Relaxed point defects in GdZrCu4Si4 (P4/mmm)

Each is one defect in a periodic cell, named by the atoms that it adds and removes. Nearby atoms may have rearranged, and its site needn't be the most stable one. Unless it was free, the lattice is the bulk crystal's, which may come from another functional.

One interstitial N atom (Cu32Gd8NSi32Zr8), relaxed in r2SCAN with the lattice free:
81
Lattice="-7.7289 -7.7317 0 -7.7214 7.7242 0 3.8607 -3.862 -10.1073" pbc="T T T"
Si -5.811 -5.81 -8.926
Si -1.953 -5.799 -8.938
Si -9.686 -1.934 -8.926
Si -5.814 -1.937 -8.929
Si -1.941 -1.939 -8.926
Si -5.816 1.937 -8.926
Si -1.949 1.929 -8.932
Si 1.912 -1.933 -8.416
Cu -1.94 -7.711 -7.55
Cu -7.755 -5.79 -7.557
Cu -9.665 -3.879 -7.558
Cu -5.806 -3.87 -7.562
Cu -1.966 -3.886 -7.55
Cu -7.747 -1.929 -7.56
Cu -3.881 -1.945 -7.56
Cu -5.822 -0.003 -7.562
Cu -1.962 0.006 -7.558
Cu -3.872 1.916 -7.557
Cu -3.865 -5.786 -7.549
Cu -0.041 -5.811 -7.549
Cu -5.803 -7.617 -7.433
Cu -11.491 -1.926 -7.432
Cu -0.136 -1.947 -7.432
Cu -5.824 3.743 -7.433
Si -3.845 -7.692 -6.173
Si -7.734 -3.858 -6.238
Si -3.886 -3.865 -6.212
Si -0.06 -3.905 -6.173
Si -7.741 -0.008 -6.212
Si -3.893 -0.015 -6.238
Si -0.046 0.025 -6.201
Si -3.852 3.833 -6.201
Zr -5.816 -5.802 -5.062
Zr -9.677 -1.94 -5.061
Zr -5.814 -1.937 -5.088
Zr -1.95 -1.934 -5.061
Zr 1.912 -1.933 -5.051
Zr -5.811 1.928 -5.062
Zr -1.949 1.929 -5.072
Zr -1.953 -5.799 -5.035
Si -3.88 -3.871 -3.911
Si -7.706 -3.83 -3.95
Si -11.595 0.004 -3.885
Si -7.747 -0.003 -3.911
Si -3.921 -0.043 -3.95
Si 0.009 -0.029 -3.922
Si -7.754 3.847 -3.885
Si -3.907 3.888 -3.922
Cu -7.631 -5.788 -2.691
Cu -9.664 -3.755 -2.69
Cu -1.963 -0.119 -2.69
Cu -3.996 1.915 -2.691
Cu -5.804 -7.741 -2.564
Cu -3.886 -5.791 -2.563
Cu -1.961 -3.865 -2.561
Cu -5.801 -3.849 -2.573
Cu -11.616 -1.927 -2.566
Cu -7.726 -1.924 -2.574
Cu -3.902 -1.949 -2.574
Cu -0.011 -1.946 -2.566
Cu -9.666 -0.008 -2.561
Cu -5.826 -0.024 -2.573
Cu -7.741 1.917 -2.563
Cu -5.823 3.868 -2.564
Si -1.949 1.929 -1.707
Si -5.825 -5.796 -1.197
Si -9.671 -1.948 -1.197
Si -5.814 -1.937 -1.185
Si -1.956 -1.925 -1.197
Si -9.674 1.925 -1.193
Si -5.802 1.923 -1.197
Si -5.81 5.791 -1.191
Gd -7.827 -3.951 -0.008
Gd -3.89 -3.861 -0.008
Gd -11.611 -0.012 -0.008
Gd -7.737 -0.012 -0.008
Gd -3.8 0.078 -0.008
Gd -0.105 0.084 -0.008
N -1.949 1.929 -0.008
Gd -3.794 3.774 -0.008
Gd -7.738 3.863 -0.008
